Relaxed surfaces of PtZn3 (I4/mmm)

Miller indices refer to the conventional cell with roughly a = 3.8 Å, c = 7.9 Å. A slab's termination, or an adsorbate's site, needn't be the most stable one. Unless it was free, the lattice is the bulk crystal's, which may come from another functional.

A (112) slab (4 Pt and 12 Zn atoms), relaxed in r2SCAN:
16
Lattice="4.7812 0 0 0 5.2896 0 0 0 20.8299" pbc="T T F"
Zn 1.496 0 6.958
Zn 3.883 1.35 7.013
Zn 3.883 3.939 7.013
Pt 1.495 2.645 7.273
Pt 0.04 0 9.309
Zn 2.412 1.29 9.315
Zn 4.749 2.645 9.341
Zn 2.412 4 9.315
Zn 3.351 0 11.489
Zn 0.906 1.355 11.515
Pt 3.278 2.645 11.521
Zn 0.906 3.935 11.515
Pt 1.823 0 13.557
Zn 4.216 1.294 13.817
Zn 4.216 3.995 13.817
Zn 1.822 2.645 13.872

A (112) slab with H added as an adsorbate (1 H, 8 Pt and 24 Zn atoms), relaxed in r2SCAN with the first 16 atoms held:
33
Lattice="4.7812 5.2896 0 -4.7812 5.2896 0 0 0 20.8299" pbc="T T F"
Zn -3.285 5.29 5.708
Zn 1.496 5.29 5.708
Zn -0.898 1.35 5.763
Zn -0.898 3.939 5.763
Zn -0.898 6.64 5.763
Zn -0.898 9.229 5.763
Pt 1.495 2.645 6.023
Pt 1.495 7.934 6.023
Zn -0.032 2.645 8.091
Zn -2.369 4 8.065
Zn 2.412 4 8.065
Pt -4.741 5.29 8.059
Pt 0.04 5.29 8.059
Zn -2.369 6.579 8.065
Zn 2.412 6.579 8.065
Zn -0.032 7.934 8.091
Zn 0.909 3.929 10.24
Zn -1.463 5.286 10.225
Zn 3.363 5.286 10.223
Zn 0.91 6.643 10.241
Zn 0.932 1.322 10.292
Pt -1.498 2.636 10.293
Pt -1.498 7.936 10.293
Zn 0.931 9.25 10.291
Pt 1.844 5.284 12.292
Pt -2.864 5.283 12.439
Zn -0.512 3.974 12.521
Zn -0.512 6.593 12.521
Zn -0.56 1.273 12.561
Zn 1.811 2.654 12.62
Zn 1.81 7.913 12.619
Zn -0.56 9.294 12.561
H -2.548 5.282 14

A (112) slab with H added as an adsorbate (1 H, 8 Pt and 24 Zn atoms), relaxed in r2SCAN with the first 16 atoms held:
33
Lattice="4.7812 5.2896 0 -4.7812 5.2896 0 0 0 20.8299" pbc="T T F"
Zn -3.285 5.29 5.708
Zn 1.496 5.29 5.708
Zn -0.898 1.35 5.763
Zn -0.898 3.939 5.763
Zn -0.898 6.64 5.763
Zn -0.898 9.229 5.763
Pt 1.495 2.645 6.023
Pt 1.495 7.934 6.023
Zn -0.032 2.645 8.091
Zn -2.369 4 8.065
Zn 2.412 4 8.065
Pt -4.741 5.29 8.059
Pt 0.04 5.29 8.059
Zn -2.369 6.579 8.065
Zn 2.412 6.579 8.065
Zn -0.032 7.934 8.091
Zn -1.425 5.285 10.221
Zn 3.356 5.294 10.221
Zn 0.898 6.643 10.25
Zn 0.898 9.225 10.25
Zn 0.894 1.361 10.287
Pt -1.512 2.645 10.304
Zn 0.894 3.929 10.287
Pt -1.517 7.934 10.272
Pt -2.916 5.261 12.29
Pt 1.865 5.318 12.29
Zn -0.558 1.255 12.578
Zn 1.935 2.645 12.636
Zn -0.558 4.034 12.578
Zn -0.548 6.573 12.596
Zn 1.767 7.934 12.587
Zn -0.548 9.296 12.596
H 0.109 2.645 13.457
